Relaxed point defects in MgB12C2 (Imma)

Each is one defect in a periodic cell, named by the atoms that it adds and removes. Nearby atoms may have rearranged, and its site needn't be the most stable one. Unless it was free, the lattice is the bulk crystal's, which may come from another functional.

One interstitial H atom (B24C4HMg2, net moment 0.9 μB), relaxed in r2SCAN with the lattice free:
31
Lattice="-5.642 0 0 2.821 -5.0627 3.9672 0 10.1254 -0.0001" pbc="T T T"
B 0.006 1.69 0.137
B 0.006 3.37 0.137
B -4.182 5.928 0.447
B -1.447 5.928 0.447
B -4.182 9.257 0.447
B -1.447 9.257 0.447
Mg -2.815 2.53 0.974
C -2.814 6.658 1.052
C -2.814 8.528 1.052
B -4.726 0.67 1.279
B -0.903 0.67 1.279
B -4.726 4.39 1.279
B -0.903 4.39 1.279
B 0.006 -0.855 1.455
B 0.006 5.916 1.455
B -2.815 -0.894 2.537
B -2.814 5.954 2.537
B -3.706 0.695 2.705
B -1.924 0.695 2.705
B -3.706 4.366 2.705
B -1.923 4.366 2.705
H 0.006 -2.533 2.855
Mg 0.006 2.53 2.936
C 0.006 -3.81 2.986
C 0.006 -1.255 2.986
B -1.366 -4.311 3.581
B 1.379 -4.311 3.581
B -1.366 -0.754 3.581
B 1.379 -0.754 3.581
B -2.815 1.705 3.863
B -2.815 3.355 3.863
